Relaxed structures: amorphous SiO2/HfO2 with an oxide layer of 75% Mg and 25% Po

Each slab has the added oxide between SiO2 below and HfO2 above. Learned potentials melted, quenched and relaxed it. DFT then relaxed only its middle, for up to 12 steps.

A slab (Hf24Mg6O106Po2Si24), relaxed in r2SCAN:
162
Lattice="10.5 0 0 0 10.5 0 0 0 28" pbc="T T F"
O 7.79 6.24 5.09
O 4.939 6.402 5.142
O 10.41 6.859 5.08
O 6.233 4.165 5.315
O 9.533 4.225 5.421
O 2.525 7.428 5.465
O 0.733 9.463 5.452
O 2.498 0.951 5.63
Si 6.339 5.727 5.646
O 10.414 1.648 5.737
O 7.831 2.153 5.712
Si 9.263 5.832 5.673
Si 0.988 7.881 5.801
O 5.089 1.95 5.874
Si 1.001 0.464 6.078
Si 9.294 2.764 6.146
Si 6.422 2.822 6.183
Si 3.802 6.824 6.257
Si 3.625 1.691 6.542
O 2.949 3.075 7.029
O 4.55 7.909 7.222
O 3.467 5.588 7.291
O 6.349 5.993 7.252
O 9.305 6.053 7.297
O 0.857 7.606 7.403
O 1.061 4.887 7.64
O 0.977 0.293 7.684
O 7.126 8.416 7.727
O 3.947 0.714 7.775
O 9.174 3.035 7.77
O 6.599 3.22 7.77
Si 2.572 4.368 7.903
Si 0.24 6.236 8.033
Si 5.906 7.375 7.957
O 9.079 9.995 8.416
O 6.504 0.295 8.52
Si 7.905 3.385 8.747
Si 7.565 9.588 8.746
Si 0.055 10.407 8.929
Si 4.965 0.476 9.023
O 2.915 4.019 9.413
O 5.397 7.199 9.491
O 0.209 6.55 9.604
O 7.903 4.634 9.739
O 2.635 7.606 9.684
O 0.168 1.265 9.804
O 8.009 2.052 9.779
O 4.419 9.648 9.829
O 0.597 9.219 9.85
O 5.006 1.741 10.054
Si 4.142 8.05 10.122
Si 1.101 7.747 10.277
O 7.464 9.233 10.353
Si 2.832 3.851 10.991
Si 0.462 1.835 11.254
Si 8.235 2.405 11.316
O 1.891 2.565 11.441
Si 5.376 2.43 11.487
O 9.799 3.012 11.535
O 4.315 3.671 11.612
Mg 7.45 5.33 11.58
O 6.857 3.23 11.711
O 2.083 5.078 11.665
O 4.161 7.736 11.692
O 7.957 7.15 11.913
O 0.96 7.583 11.861
Si 7.525 8.683 11.896
O 0.331 0.639 12.325
O 8.267 1.182 12.377
O 5.344 1.348 12.627
Mg 2.632 6.869 12.622
O 8.924 9.265 12.679
O 6.29 9.127 12.867
Mg 9.818 7.386 13.048
Si 9.427 0.272 13.082
Po 4.238 9.631 13.068
Hf 0.738 4.459 13.208
O 9.548 5.367 13.353
O 6.686 5.238 13.796
O 3.14 8.234 14.036
O 2.012 5.651 14.12
O 0.342 2.914 14.27
Mg 5.884 1.735 14.486
O 9.643 0.416 14.649
Mg 8.3 4.424 14.677
O 4.355 0.261 14.796
O 4.255 2.992 14.778
Po 4.922 5.021 14.815
O 0.258 7.872 14.764
O 7.327 2.798 15.142
Hf 1.889 7.057 15.628
Mg 10.242 9.398 15.757
Hf 0.134 1.931 16.001
Hf 3.503 1.61 16.054
O 3.957 6.634 16.073
O 1.404 0.309 16.174
O 1.937 2.906 16.497
O 9.264 4.132 16.52
O 5.807 4.583 16.591
O 0.954 5.705 16.708
O 5.379 1.835 16.898
O 8.902 1.585 16.968
O 2.26 8.498 17.07
O 8.863 9.239 17.148
O 5.403 9.63 17.126
Hf 7.251 2.898 17.187
Si 10.192 5.094 17.503
Hf 4.295 7.989 17.607
O 6.334 7.03 17.905
O 9.285 6.307 18.016
O 3.236 1.242 18.118
O 0.531 1.389 18.327
Hf 1.807 10.119 18.255
Hf 8.101 7.795 18.366
Hf 8.926 0.342 18.539
Hf 5.366 0.44 18.504
Hf 1.947 2.963 18.534
Hf 5.282 5.242 18.516
O 7.152 1.431 18.655
O 0.297 4.175 18.744
O 3.673 3.946 18.899
O 6.99 4.168 18.863
O 3.914 6.594 18.863
O 0.051 9.488 19.013
O 3.666 9.491 19.011
O 7.239 9.524 19.076
O 1.867 2.664 20.612
O 5.365 2.663 20.612
O 8.866 2.663 20.613
O 1.864 7.913 20.613
O 5.367 7.914 20.615
O 8.866 7.914 20.615
O 1.87 5.189 20.805
O 5.366 5.188 20.808
O 8.867 5.187 20.811
O 1.867 10.439 20.808
O 5.369 10.438 20.807
O 8.866 10.438 20.812
Hf 0.118 4.075 21.096
Hf 3.617 4.074 21.097
Hf 7.116 4.075 21.096
Hf 0.117 9.324 21.099
Hf 3.617 9.326 21.097
Hf 7.117 9.324 21.101
Hf 1.868 1.411 22.195
Hf 5.368 1.409 22.195
Hf 8.867 1.41 22.197
Hf 1.869 6.659 22.195
Hf 5.366 6.659 22.197
Hf 8.868 6.659 22.197
O 0.118 0.262 22.622
O 3.618 0.263 22.621
O 7.116 0.262 22.626
O 0.118 2.701 22.566
O 3.617 2.703 22.568
O 7.113 2.701 22.567
O 0.12 5.51 22.621
O 3.618 5.512 22.624
O 7.115 5.513 22.621
O 0.117 7.949 22.57
O 3.613 7.953 22.567
O 7.116 7.952 22.573

A slab (Hf24Mg6O106Po2Si24), relaxed in r2SCAN:
162
Lattice="10.5 0 0 0 10.5 0 0 0 28" pbc="T T F"
O 8.519 3.264 5.125
O 7.074 5.351 5.054
O 4.987 6.878 5.214
O 9.658 9.838 5.246
O 0.181 1.954 5.394
O 0.359 4.674 5.406
O 10.15 7.222 5.417
O 5.812 2.971 5.492
O 3.707 4.437 5.529
O 2.232 6.563 5.484
O 7.643 7.976 5.495
Si 7.146 3.866 5.723
Si 6.57 6.749 5.705
Si 9.993 3.36 5.817
Si 3.713 6.039 5.877
Si 9.18 8.419 5.921
Si 0.029 0.477 6.045
Si 0.732 6.16 5.986
O 3.584 1.677 6.137
Si 4.358 3.107 6.226
O 1.559 10.446 6.254
Si 2.772 0.63 7.096
O 7.267 3.893 7.347
O 6.54 6.491 7.293
O 9.819 3.483 7.428
O 9.779 0.637 7.49
O 3.912 6.239 7.481
O 9.44 8.628 7.541
O 0.684 6.24 7.616
O 3.672 9.899 7.697
O 4.418 3.445 7.796
O 2.139 1.494 8.324
Si 8.556 4.02 8.302
Si 5.299 6.483 8.305
O 8.817 5.601 8.625
Si 9.726 9.904 8.566
Si 10.26 6.247 8.977
O 5.095 7.976 8.985
O 0.772 9.547 8.999
Si 4.283 9.381 9.145
Si 4.615 3.976 9.292
O 5.561 5.315 9.377
O 8.425 3.16 9.655
O 5.225 0.016 9.826
O 3.194 4.55 9.783
O 9.633 7.468 9.823
Si 2.085 1.735 9.934
O 8.882 9.931 9.925
O 5.457 2.881 10.118
O 0.725 5.555 10.082
O 1.157 3.011 10.214
O 3.005 9.047 10.187
Si 1.471 9.516 10.458
O 3.515 1.771 10.591
Si 1.788 4.454 10.558
O 1.35 0.593 10.906
Si 5.148 1.303 10.906
Si 9.336 8.642 10.859
Po 7.452 3.467 11.418
O 0.378 8.815 11.474
O 6.753 1.569 11.562
O 8.299 8.452 12.021
O 2.131 4.531 12.114
O 4.705 0.536 12.361
O 9.088 3.41 12.504
O 2.282 9.388 12.93
Mg 1.423 0.712 12.995
Po 3.931 8.335 13.204
O 6.933 6.233 13.265
O 2.389 6.815 13.268
Si 2.738 5.204 13.442
O 4.318 5.04 13.714
Hf 8.112 7.703 13.843
Mg 0.802 8.422 13.772
Si 4.207 0.992 13.862
O 2.784 1.679 13.854
O 10.388 10.442 13.899
O 9.888 7.08 14.245
Mg 9.019 3.599 14.401
O 5.345 1.852 14.624
O 1.91 4.417 14.611
O 4.186 9.97 14.627
O 8.415 1.75 14.762
Si 9.231 0.347 14.948
Hf 5.837 5.73 14.855
O 8.165 9.562 14.916
O 4.231 7.492 15.064
O 7.204 4.182 15.15
O 6.855 7.448 15.513
O 1.414 8.281 15.771
Hf 6.713 2.358 15.908
O 10.316 3.795 16.008
Mg 0.215 6.699 15.979
Si 1.44 4.028 16.096
Hf 3.333 8.893 16.412
O 9.884 0.489 16.452
Hf 7.058 9.056 16.723
O 7.155 0.594 16.829
O 5.22 5.291 16.817
O 1.608 5.481 16.849
O 2.28 2.977 17.028
O 9.152 6.021 17.055
O 2.146 10.419 17.09
Mg 0.395 9.378 17.218
O 5.113 9.636 17.239
O 5.244 2.418 17.441
Mg 4.004 3.882 17.483
O 8.881 8.958 17.618
O 7.999 2.725 17.726
Hf 9.385 4.111 17.91
O 3.509 7.56 17.958
Hf 8.926 0.933 18.252
O 6.837 7.738 18.308
Hf 5.458 0.747 18.448
O 10.47 2.469 18.448
O 0.44 7.703 18.361
Hf 1.758 1.283 18.46
Hf 5.549 6.253 18.527
Hf 1.946 6.447 18.601
Hf 8.897 7.161 18.63
O 0.232 0.017 18.993
O 3.692 5.136 19.033
O 7.321 5.308 19.011
O 7.237 0.052 19.142
O 3.6 0.495 19.104
O 0.127 5.222 19.115
O 5.44 1.247 20.68
O 8.937 1.25 20.683
O 1.935 1.25 20.68
O 1.934 6.501 20.682
O 5.439 6.497 20.677
O 8.94 6.498 20.677
O 1.938 3.971 20.877
O 5.438 3.97 20.87
O 8.939 3.97 20.879
O 1.937 9.223 20.879
O 5.439 9.219 20.873
O 8.937 9.221 20.874
Hf 0.188 5.086 21.166
Hf 3.688 5.085 21.161
Hf 7.189 5.084 21.16
Hf 0.186 10.337 21.166
Hf 3.688 10.335 21.162
Hf 7.188 10.336 21.164
Hf 1.938 2.498 22.266
Hf 5.438 2.499 22.263
Hf 8.937 2.499 22.27
Hf 1.937 7.749 22.267
Hf 5.438 7.747 22.263
Hf 8.937 7.748 22.263
O 0.187 1.204 22.641
O 3.687 1.202 22.635
O 7.188 1.204 22.639
O 0.185 6.454 22.64
O 3.69 6.452 22.636
O 7.189 6.453 22.633
O 0.188 3.647 22.693
O 3.689 3.644 22.688
O 7.184 3.647 22.69
O 0.185 8.896 22.691
O 3.689 8.894 22.69
O 7.186 8.895 22.69

A slab (Hf24Mg6O106Po2Si24), relaxed in r2SCAN:
162
Lattice="10.5 0 0 0 10.5 0 0 0 28" pbc="T T F"
O 1.726 0.815 5.074
O 8.563 4.352 5.128
O 8.873 7.211 5.207
O 9.904 9.843 5.195
O 4.494 1.259 5.273
O 7.326 1.817 5.398
O 9.898 2.016 5.432
O 2.766 3.223 5.455
Si 0.227 0.651 5.736
O 5.592 3.574 5.679
O 6.58 5.995 5.736
Si 2.967 1.622 5.766
Si 8.563 2.838 5.813
Si 8.208 5.837 5.784
Si 5.797 2.002 5.941
O 1.761 5.754 5.96
Si 9.53 8.482 6.023
Si 2.728 4.519 6.409
Si 5.654 4.928 6.545
O 0.451 7.987 6.577
O 4.114 5.325 6.67
Si 1.43 6.865 7.111
O 8.553 8.902 7.236
O 0.432 0.506 7.352
O 2.876 1.287 7.36
O 8.455 3.114 7.427
O 8.64 5.703 7.354
O 5.712 1.647 7.512
O 2.737 7.598 7.741
O 2.188 3.916 7.824
O 4.419 9.625 7.848
O 6.353 4.644 7.991
Si 7.969 4.474 8.201
Si 1.719 0.686 8.335
O 0.811 6.047 8.363
Si 5.325 0.354 8.499
Si 3.347 8.742 8.658
Si 8.082 9.222 8.734
O 6.681 10.021 8.654
Si 1.627 4.846 9.041
O 2.128 9.766 9.005
O 9.137 10.323 9.358
O 1.403 1.674 9.551
O 8.333 4.487 9.776
O 4.736 0.775 9.915
O 0.428 4.165 9.874
O 2.78 5.506 9.947
O 8.004 8.045 9.896
O 3.915 7.96 10
Si 9.682 4.853 10.617
O 9.834 6.453 10.804
Si 9.11 0.098 10.948
Si 3.164 6.781 10.9
Si 1.253 1.492 11.146
Si 8.901 7.724 11.241
O 7.672 0.494 11.521
O 10.137 1.253 11.479
O 9.742 9.139 11.513
Mg 3.977 10.489 11.607
O 2.014 0.227 11.724
O 2.003 7.538 11.693
Po 6.428 2.226 11.811
O 1.669 2.919 11.802
O 9.698 4.18 12.106
O 3.966 5.974 12.101
Mg 1.135 9.152 12.537
O 5.003 1.282 12.606
O 8.399 7.284 12.71
Si 0.697 3.733 12.799
O 1.14 5.219 13.223
O 3.898 9.325 13.194
O 5.592 4.07 13.387
O 7.56 2.393 13.462
Si 4.77 5.454 13.468
Mg 2.41 6.727 13.506
O 5.744 6.675 13.735
Mg 9.323 1.502 13.835
O 0.357 2.771 14.005
Hf 9.888 6.166 13.96
O 0.849 7.763 14.061
O 6.532 9.288 14.094
O 10.223 10.283 14.128
Si 4.949 9.608 14.364
O 8.025 5.41 14.536
O 3.596 5.599 14.632
Hf 7.136 7.531 14.707
Hf 7.057 3.712 15.047
O 5.006 0.609 15.075
O 9.138 7.628 15.274
O 8.829 2.343 15.549
O 4.539 8.642 15.65
O 10.324 5.278 15.687
Po 0.131 9.108 15.708
Mg 0.247 3.328 15.855
O 5.477 4.49 16.171
Si 5.713 0.842 16.491
O 6.36 2.33 16.643
Hf 3.706 5.311 16.726
O 7.121 7.047 16.728
O 2.228 3.967 16.791
O 1.984 10.374 16.797
O 7.078 0.02 16.915
O 8.019 4.197 16.956
Hf 9.03 6.038 17.095
O 2.686 7.159 17.07
Hf 8.511 1.517 17.311
Hf 3.547 9.115 17.3
O 9.822 10.437 17.461
O 10.209 7.672 17.6
O 4.67 0.441 17.664
O 0.004 2.363 17.746
Hf 6.505 3.995 18.243
O 10.454 5.294 18.413
O 5.062 5.496 18.367
Hf 1.058 0.417 18.465
Hf 1.294 3.736 18.597
Hf 1.264 7.023 18.598
Hf 6.352 7.245 18.623
O 4.87 8.552 18.64
Mg 6.157 10.179 18.82
O 7.564 2.174 18.97
O 7.656 5.569 18.989
O 2.049 9.004 18.969
O 2.24 1.938 19.061
O 2.454 5.39 19.059
O 7.528 8.793 19.122
O 1.121 0.191 20.689
O 6.37 0.192 20.694
O 1.124 3.691 20.688
O 6.373 3.691 20.694
O 1.122 7.193 20.689
O 6.371 7.194 20.694
O 3.649 0.192 20.888
O 8.898 0.193 20.891
O 3.652 3.692 20.887
O 8.901 3.693 20.891
O 3.65 7.192 20.888
O 8.899 7.195 20.892
Hf 2.538 1.942 21.172
Hf 7.787 1.943 21.179
Hf 2.539 5.44 21.172
Hf 7.789 5.443 21.178
Hf 2.537 8.942 21.172
Hf 7.785 8.944 21.181
Hf 5.121 0.192 22.279
Hf 10.374 0.192 22.275
Hf 5.124 3.691 22.278
Hf 10.376 3.692 22.276
Hf 5.122 7.191 22.278
Hf 10.375 7.193 22.275
O 1.169 1.943 22.643
O 1.17 5.44 22.643
O 6.419 5.441 22.648
O 1.17 8.943 22.646
O 3.977 1.943 22.701
O 6.418 1.942 22.651
O 9.229 1.943 22.704
O 3.978 5.442 22.702
O 9.231 5.445 22.703
O 3.977 8.942 22.7
O 6.417 8.942 22.653
O 9.23 8.944 22.704

A slab (Hf24Mg6O106Po2Si24), relaxed in r2SCAN:
162
Lattice="10.5 0 0 0 10.5 0 0 0 28" pbc="T T F"
O 9.453 1.031 5.213
O 2.692 1.472 5.225
O 0.976 9.902 5.205
O 3.265 4.152 5.448
O 9.105 8.671 5.412
O 3.424 9.337 5.398
O 4.354 6.725 5.471
O 8.498 3.562 5.594
Si 9.963 10.041 5.724
O 0.69 3.065 5.843
Si 2.359 10.477 5.82
O 5.934 4.643 5.883
O 8.193 6.123 5.938
Si 9.647 2.476 6.008
Si 2.338 2.895 5.975
Si 4.397 5.188 6.086
Si 4.208 8.184 6.218
Si 7.524 4.675 6.323
Si 8.807 7.499 6.545
O 5.645 8.907 6.497
O 9.979 10.101 7.346
O 10.143 7.243 7.408
O 2.252 0.192 7.452
O 2.799 2.696 7.532
O 9.347 2.107 7.571
O 3.351 7.867 7.571
O 7.481 0.161 7.698
O 3.961 5.355 7.654
O 7.769 8.031 7.652
Si 6.704 9.219 7.681
O 7.533 4.379 7.909
Si 9.003 0.622 8.128
Si 2.952 1.328 8.397
Si 3.072 6.487 8.406
O 1.5 6.109 8.54
O 4.458 0.77 8.66
Si 0.108 6.872 8.883
O 5.895 9.189 9.1
Si 8.071 4.821 9.384
O 9.329 5.964 9.51
O 0.317 8.338 9.572
O 9.318 0.228 9.665
Si 5.302 0.004 9.848
O 2.135 1.524 9.762
O 8.655 3.408 9.936
O 3.512 6.516 9.988
O 6.796 5.275 10.252
Si 10.098 9.503 10.464
O 6.659 0.594 10.624
O 4.235 10.311 11.031
Si 1.369 1.346 11.171
O 0.218 2.469 11.297
O 1.086 6.371 11.265
O 9.063 8.633 11.345
O 0.726 10.359 11.289
Si 9.311 3.231 11.394
Si 2.612 6.775 11.375
Po 5.284 4.595 11.613
Mg 9.762 6.688 11.758
O 2.823 8.321 11.783
O 5.741 2.593 11.874
Si 6.879 1.464 12.014
O 5.543 8.283 12.034
O 9.473 4.661 12.076
Mg 7.289 8.998 12.115
Si 4.199 9.101 12.138
O 2.422 1.736 12.345
O 8.306 2.261 12.284
O 3.381 5.89 12.527
O 6.655 5.283 12.872
O 6.932 0.404 13.245
O 4.249 3.87 13.621
Mg 0.067 4.743 13.616
O 3.94 9.765 13.63
O 8.025 8.355 13.795
O 10.111 6.656 13.854
Po 3.026 2.338 14.171
O 1.802 4.018 14.411
Si 6.562 5.287 14.504
Hf 3.305 5.674 14.621
Si 8.846 7.283 14.624
Mg 8.291 2.342 14.735
O 2.714 7.608 14.744
Si 2.961 9.211 14.822
Mg 7.836 9.951 14.808
O 9.794 3.53 14.901
O 5.271 6.248 14.858
O 1.722 10.252 14.906
O 6.657 3.735 15.016
O 7.871 6.059 15.055
O 9.327 0.613 15.252
O 9.251 7.992 16.068
O 3.887 9.417 16.216
O 1.754 1.993 16.329
O 3.941 4.542 16.275
Hf 0.41 0.315 16.443
Hf 0.518 3.716 16.409
O 1.681 5.592 16.424
O 6.732 9.073 16.409
O 4.41 1.803 16.505
O 6.976 1.645 16.578
Mg 5.665 7.187 16.697
Hf 5.706 3.484 16.912
O 1.173 8.837 16.942
Hf 5.474 0.12 17.008
O 6.394 5.37 17.055
Hf 0.31 6.998 17.119
O 9.722 5.126 17.18
O 9.941 2.286 17.379
O 4.012 7.152 17.768
O 9.388 10.336 17.903
Hf 3.117 5.283 18.039
Hf 8.141 8.782 18.03
Hf 8.302 1.608 18.142
Hf 2.975 1.914 18.09
Hf 2.856 8.866 18.082
Hf 8.032 5.513 18.167
O 1.717 3.66 18.44
O 4.173 0.054 18.471
O 1.655 0.296 18.46
O 7.268 3.503 18.481
O 4.341 3.562 18.502
O 9.37 7.22 18.506
O 6.881 0.019 18.593
O 1.67 7.014 18.635
O 6.839 7.241 18.556
O 2.821 1.862 20.219
O 8.072 1.861 20.221
O 2.821 5.356 20.218
O 8.071 5.358 20.222
O 2.82 8.861 20.215
O 8.069 8.859 20.22
O 0.293 1.864 20.416
O 5.543 1.857 20.409
O 0.292 5.36 20.413
O 5.543 5.354 20.414
O 0.292 8.861 20.415
O 5.542 8.855 20.412
Hf 1.408 0.112 20.701
Hf 6.659 0.107 20.702
Hf 1.411 3.612 20.704
Hf 6.661 3.606 20.702
Hf 1.406 7.109 20.699
Hf 6.657 7.105 20.703
Hf 4.075 1.855 21.803
Hf 9.324 1.861 21.806
Hf 4.072 5.353 21.803
Hf 9.323 5.358 21.806
Hf 4.07 8.855 21.8
Hf 9.32 8.858 21.805
O 2.777 0.107 22.174
O 5.219 0.106 22.224
O 8.027 0.109 22.177
O 10.469 0.111 22.227
O 2.78 3.61 22.179
O 5.222 3.602 22.228
O 8.029 3.609 22.179
O 10.472 3.612 22.232
O 2.776 7.11 22.17
O 5.217 7.104 22.227
O 8.026 7.112 22.178
O 10.468 7.108 22.228

A slab (Hf24Mg6O106Po2Si24), relaxed in r2SCAN:
162
Lattice="10.5 0 0 0 10.5 0 0 0 29" pbc="T T F"
O 9.097 1.572 5.471
O 8.231 4.339 5.56
O 7.171 6.848 5.561
O 8.261 9.441 5.617
O 0.413 10.182 5.861
Si 9.341 0.075 6.122
O 5.529 4.785 6.232
Si 7.1 5.345 6.242
Si 7.196 8.347 6.249
O 3.192 10.084 6.212
Si 8.939 3.014 6.263
O 5.653 8.899 6.267
O 5.599 0.946 6.446
O 2.897 3.779 6.685
O 10.487 3.394 6.774
Si 4.717 10.113 6.832
Si 1.708 10.411 6.844
O 1.726 1.472 7.283
O 7.702 2.66 7.287
Si 1.526 3.075 7.348
Si 4.393 4.19 7.29
Si 6.295 1.896 7.584
O 9.164 0.213 7.74
O 7.541 5.536 7.801
O 7.702 8.119 7.779
O 5.116 2.912 7.986
O 1.435 9.415 8.101
O 4.487 10.1 8.441
O 4.138 5.215 8.523
Si 7.386 6.855 8.745
O 6.744 0.899 8.775
O 1.603 3.578 8.881
Si 8.28 0.438 9.061
O 5.848 6.997 9.244
O 1.151 7.531 9.722
Si 1.525 9.125 9.688
Si 4.873 5.835 9.821
O 9.051 1.534 9.94
O 8.391 6.628 9.966
O 8.061 9.665 10.037
Si 4.334 10.151 10.013
O 3.951 1.219 10.265
O 3.071 9.198 10.305
Si 1.174 3.792 10.437
O 5.756 4.659 10.532
O 10.089 3.64 10.735
O 0.714 9.959 10.763
O 3.908 6.415 10.94
O 5.569 9.723 10.943
O 1.396 5.289 10.995
Si 9.021 2.502 11.208
Si 0.986 6.834 11.151
O 2.122 2.824 11.384
O 7.462 2.971 11.419
Si 7.141 9.613 11.395
Si 8.509 6.968 11.535
Si 3.407 1.842 11.632
Si 6.081 3.687 11.755
O 10.069 7.198 11.821
O 7.487 8.119 11.965
O 4.677 2.836 12.175
O 1.976 7.526 12.271
Mg 1.624 9.634 12.442
O 7.442 0.171 12.525
O 8.157 5.713 12.474
Si 3.534 6.895 12.467
O 9.585 2.008 12.64
O 3.121 0.649 12.689
O 4.39 8.087 12.996
O 6.187 4.453 13.227
O 3.358 5.626 13.443
Mg 8.985 0.36 13.658
Mg 4.391 9.821 13.683
Mg 4.246 4.013 13.839
Si 7.481 5.297 13.865
O 0.315 9.657 13.97
Po 0.069 3.26 14.345
O 8.574 4.413 14.695
O 7.01 6.367 15
O 8.535 9.308 15.006
O 2.859 9.716 15.046
O 10.038 1.499 15.067
O 2.053 2.506 15.074
O 10.002 7.125 15.202
Si 10.068 8.752 15.18
O 5.482 9.388 15.261
O 4.979 3.446 15.486
Hf 1.399 0.497 15.631
Po 1.834 6.392 15.785
Hf 7.062 8.519 16.143
O 10.47 4.114 16.274
O 3.338 5.155 16.315
Mg 5.395 5.414 16.285
O 0.304 9.427 16.471
Hf 8.838 5.572 16.629
Hf 3.589 2.892 16.695
Hf 4.068 9.435 16.685
O 3.514 0.867 16.879
O 2.733 7.84 16.874
O 7.043 4.684 17.081
O 5.502 7.421 17.1
O 0.884 1.253 17.413
O 6.821 10.052 17.389
O 0.768 6.431 17.503
O 8.24 7.304 17.499
O 2.071 3.575 17.99
Hf 0.059 3.1 18.168
O 4.711 3.634 18.348
O 9.087 1.614 18.519
O 9.058 4.478 18.488
O 3.852 8.821 18.762
Hf 7.041 3.997 18.944
Hf 2.094 7.401 18.906
Hf 0.244 0.253 19.049
Hf 7.533 0.359 19.061
O 3.8 6.205 19.127
Hf 5.318 7.527 19.068
O 9.122 9.621 19.25
Hf 3.132 4.37 19.417
Mg 8.427 7.831 19.436
O 6.612 2.117 19.629
O 1.19 9.055 19.61
O 6.453 5.757 19.673
O 6.604 8.97 19.725
O 0.847 2.104 19.768
O 1.447 5.607 19.757
O 2.555 0.39 21.321
O 7.807 0.397 21.328
O 2.557 3.893 21.322
O 7.808 3.887 21.328
O 2.557 7.391 21.326
O 7.806 7.392 21.327
O 0.028 0.391 21.517
O 5.279 0.393 21.517
O 0.03 3.893 21.519
O 5.279 3.891 21.52
O 0.028 7.392 21.52
O 5.28 7.391 21.521
Hf 1.144 2.142 21.803
Hf 6.397 2.142 21.813
Hf 1.145 5.643 21.809
Hf 6.394 5.641 21.81
Hf 1.144 9.142 21.807
Hf 6.394 9.143 21.808
Hf 3.808 0.39 22.906
Hf 9.06 0.391 22.911
Hf 3.807 3.889 22.909
Hf 9.06 3.89 22.912
Hf 3.809 7.39 22.91
Hf 9.059 7.391 22.911
O 2.514 2.142 23.276
O 4.955 2.139 23.335
O 7.765 2.145 23.291
O 10.208 2.14 23.332
O 2.514 5.642 23.284
O 4.955 5.64 23.335
O 7.765 5.643 23.283
O 10.206 5.641 23.334
O 2.514 9.146 23.281
O 4.955 9.141 23.332
O 7.764 9.145 23.281
O 10.206 9.142 23.335

A slab (Hf24Mg6O106Po2Si24), relaxed in r2SCAN:
162
Lattice="10.5 0 0 0 10.5 0 0 0 29" pbc="T T F"
O 8.393 4.509 5.41
O 8.244 7.063 5.399
O 7.973 9.884 5.484
O 0.347 5.81 5.621
O 7.394 2.097 5.752
O 5.726 4.216 5.885
O 3.001 4.612 5.913
Si 9.213 5.822 5.936
O 9.852 1.128 6.088
Si 7.237 3.66 6.188
Si 8.273 8.459 6.241
Si 8.248 0.815 6.26
O 0.649 3.451 6.331
Si 1.443 4.853 6.424
O 4.195 2.248 6.521
Si 4.308 3.884 6.608
O 9.821 8.393 6.678
Si 0.405 1.994 6.968
O 1.873 1.411 7.219
O 1.326 9.439 7.488
Si 3.43 1.327 7.608
O 9.158 5.789 7.563
O 7.431 8.527 7.656
O 3.8 10.243 7.713
O 7.784 0.582 7.814
O 7.485 3.846 7.801
O 1.698 5.361 7.955
Si 0.031 8.687 8.08
O 4.382 4.26 8.212
O 3.086 7.684 8.275
Si 2.68 9.255 8.335
O 10.147 2.132 8.363
Si 8.338 4.94 8.659
Si 7.905 9.722 8.695
Si 1.965 6.646 8.894
O 0.535 7.417 8.951
O 9.495 9.501 9.024
O 3.798 1.893 9.08
Si 4.413 3.311 9.533
O 9.336 4.189 9.668
O 7.453 5.771 9.719
Si 10.274 2.909 9.767
O 1.275 3.478 9.91
O 2.577 9.669 9.939
O 7.01 9.77 9.951
O 5.871 2.947 10.092
O 2.273 6.26 10.415
O 3.605 3.895 10.81
O 9.963 2.045 11.094
Si 2.071 3.764 11.27
O 4.899 10.111 11.307
Si 7.253 5.525 11.35
Si 3.372 9.547 11.383
Si 6.494 10.171 11.412
Si 6.339 2.7 11.624
O 7.048 1.182 11.74
O 5.886 6.154 11.742
O 7.373 3.944 11.846
O 3.403 7.97 11.795
Si 2.155 6.679 12.039
O 8.555 6.301 12.097
Po 9.116 8.212 12.063
O 1.828 2.392 12.205
O 1.553 4.948 12.269
O 7.099 8.941 12.287
O 0.86 7.659 12.409
Si 0.237 1.743 12.513
O 2.765 10.366 12.626
O 5.183 2.516 12.742
O 0.077 0.194 12.85
Mg 4.981 7.176 12.976
Mg 3.445 1.645 13.36
O 3.094 6.311 13.431
Mg 1.325 9.341 13.509
O 10.356 2.706 13.762
O 9.06 8.623 14.048
Mg 1.342 4.046 14.148
Mg 6.194 1.764 14.246
O 6.798 10.421 14.392
O 4.464 8.387 14.638
O 5.353 5.917 14.744
O 2.848 2.982 14.841
O 7.356 3.091 14.943
Si 8.14 9.679 14.907
O 4.513 0.932 15.056
O 1.721 8.367 15.187
Mg 9.136 2.375 15.255
Po 3.447 6.748 15.396
O 1.182 5.427 15.53
O 9.097 0.282 15.65
O 8.583 5.641 15.618
Hf 6.769 4.882 15.703
Hf 5.408 9.677 15.906
O 7.431 8.938 16.206
Hf 3.837 2.385 16.395
O 5.401 3.631 16.71
Hf 10.171 5.53 16.696
Si 1.076 8.427 16.677
O 9.797 3.405 16.786
O 10.072 7.817 16.945
O 0.86 9.995 17.1
O 5.442 0.515 17.386
O 6.468 5.967 17.49
O 2.094 7.509 17.546
O 4.77 8.227 17.461
O 2.645 1.459 17.585
Hf 9.129 9.855 17.564
O 3.356 4.075 18.135
O 8.312 1.18 18.293
O 7.483 3.921 18.458
Hf 5.507 4.301 18.631
Hf 9.164 3.117 18.681
O 0.044 4.877 18.695
Hf 6.41 7.571 18.705
O 7.679 9.183 18.746
Hf 1.581 0.496 18.824
Hf 6.42 0.508 19.054
Hf 3.334 7.756 19.142
O 10.261 10.069 19.242
O 5.456 2.359 19.433
Hf 1.901 4.299 19.412
O 4.837 6.192 19.433
O 2.535 9.486 19.506
O 0.732 2.358 19.587
O 5.414 9.241 19.816
O 1.923 6.236 19.971
O 7.027 6.82 20.508
O 8.907 3.622 20.846
O 9.426 7.713 20.795
O 3.689 4.149 21.071
Hf 10.114 9.68 21.145
O 3.707 0.77 21.231
O 6.32 0.768 21.18
O 9.027 0.872 21.209
O 6.217 4.215 21.19
O 3.757 7.619 21.195
O 0.935 4.242 21.414
Hf 0.266 6.238 21.397
Hf 5.197 2.496 21.567
Hf 5.303 6.029 21.597
O 1.007 0.583 21.738
Hf 10.365 2.44 21.674
O 1.029 8.187 21.944
Hf 5.104 9.709 21.91
Hf 7.878 7.451 22.268
O 5.902 7.978 22.399
Hf 7.789 4.143 22.592
O 9.182 5.875 22.604
Hf 7.657 0.83 22.745
Hf 2.483 4.245 22.716
O 8.617 9.351 22.707
Hf 2.582 0.966 22.878
Hf 2.723 7.592 22.854
O 3.83 2.566 23.107
O 6.551 2.582 23.075
O 6.752 5.817 23.094
O 3.908 5.857 23.116
O 9.026 2.499 23.227
O 1.454 6.001 23.158
O 1.352 2.575 23.279
O 3.284 9.547 23.302
O 6.041 10.386 23.485
